Relaxed structures: F-43m InSb(110) on P-4m2 AlGaAs2(112) [zincblende (110)]

3 cells of InSb(110) on 2 of AlGaAs2(112), with [1-1-2] along [11-1]; the film is strained by +0.1% and +0.0% in the plane and +0.1% along its normal. The learned potential PET-MAD placed the film on the substrate, for up to three pairs of terminations. DFT then relaxed up to 6 Å on each side of the interface, with the rest of the substrate held and the rest of the film rigid, and the same atoms of each slab alone.

The strained slab of F-43m InSb(110) alone (30 In and 30 Sb atoms), relaxed in r2SCAN+rVV10:
60
Lattice="0 8.0066 0 -11.3021 0 0 0 0 34.56" pbc="T T F"
Sb -5.774 1.139 6.627
Sb -9.541 3.807 6.626
Sb -2.006 6.476 6.627
In -3.097 0.925 7.452
In -6.864 3.594 7.452
In -10.631 6.263 7.452
In -6.557 0.031 9.125
In -10.324 2.7 9.125
In -2.789 5.369 9.126
Sb -9.391 0.021 9.236
Sb -1.856 2.69 9.236
Sb -5.624 5.359 9.236
Sb -5.659 1.313 11.504
In -2.834 1.313 11.504
Sb -9.427 3.981 11.504
In -6.601 3.981 11.504
In -10.368 6.65 11.504
Sb -1.892 6.65 11.504
In -10.368 2.647 13.814
Sb -1.892 2.647 13.814
Sb -5.659 5.316 13.814
In -2.834 5.316 13.814
Sb -9.427 7.985 13.814
In -6.601 7.985 13.814
Sb -5.659 1.313 16.124
In -2.834 1.313 16.124
Sb -9.427 3.981 16.124
In -6.601 3.981 16.124
In -10.368 6.65 16.124
Sb -1.892 6.65 16.124
In -10.368 2.647 18.434
Sb -1.892 2.647 18.434
Sb -5.659 5.316 18.434
In -2.834 5.316 18.434
Sb -9.427 7.985 18.434
In -6.601 7.985 18.434
Sb -5.659 1.313 20.744
In -2.834 1.313 20.744
Sb -9.427 3.981 20.744
In -6.601 3.981 20.744
In -10.368 6.65 20.744
Sb -1.892 6.65 20.744
In -10.368 2.647 23.054
Sb -1.892 2.647 23.054
Sb -5.659 5.316 23.054
In -2.834 5.316 23.054
Sb -9.427 7.985 23.054
In -6.601 7.985 23.054
Sb -5.638 1.353 25.332
Sb -9.406 4.022 25.332
Sb -1.871 6.691 25.332
In -2.807 1.359 25.421
In -6.574 4.027 25.421
In -10.342 6.696 25.421
In -10.637 2.256 27.107
In -3.102 4.925 27.107
In -6.87 7.593 27.107
Sb -2.008 2.477 27.922
Sb -5.776 5.146 27.922
Sb -9.543 7.815 27.922
